Relaxed structures: Fm-3m Xe(100) on I4/mmm Ba2ZnN2(001)

1 cell of Xe(100) on 1 of Ba2ZnN2(001), with [01-1] along [010]; the film is strained by −4.2% and −4.2% in the plane and +5.0% along its normal. The learned potential PET-MAD placed the film on the substrate, for up to three pairs of terminations. DFT then relaxed up to 6 Å on each side of the interface, with the rest of the substrate held and the rest of the film rigid, and the same atoms of each slab alone.

The interface (Ba8N8Xe6Zn4), relaxed in r2SCAN+rVV10:
26
Lattice="4.1458 0 0 0 4.1458 0 0 0 57.6" pbc="T T F"
Ba 0.011 4.144 7.116
N 2.083 2.071 7.503
Zn 2.076 2.073 9.308
N 2.069 2.079 11.126
Ba 4.143 4.145 11.266
Ba 2.073 2.073 13.7
N 0 0 13.882
Zn 0 0 15.706
N 0 0 17.53
Ba 2.073 2.073 17.712
Ba 0 0 20.157
N 2.073 2.073 20.339
Zn 2.073 2.073 22.163
N 2.073 2.073 23.988
Ba 0 0 24.169
Ba 2.076 2.099 26.617
N 0.001 4.072 26.791
Zn 0.01 0.157 28.596
N 0.026 0.56 30.367
Ba 2.091 2.258 30.689
Xe 2.072 0.239 34.163
Xe 0.006 2.297 37.428
Xe 2.092 0.219 40.647
Xe 0.019 2.292 43.86
Xe 2.08 0.208 47.121
Xe 4.143 2.289 50.42

The strained slab of Fm-3m Xe(100) alone (Xe6), relaxed in r2SCAN+rVV10:
6
Lattice="4.1458 0 0 0 4.1458 0 0 0 30.24" pbc="T T F"
Xe 2.086 0.217 6.959
Xe 0.011 2.296 10.239
Xe 2.103 0.219 13.508
Xe 0.03 2.292 16.721
Xe 2.091 0.208 19.983
Xe 0.008 2.29 23.281
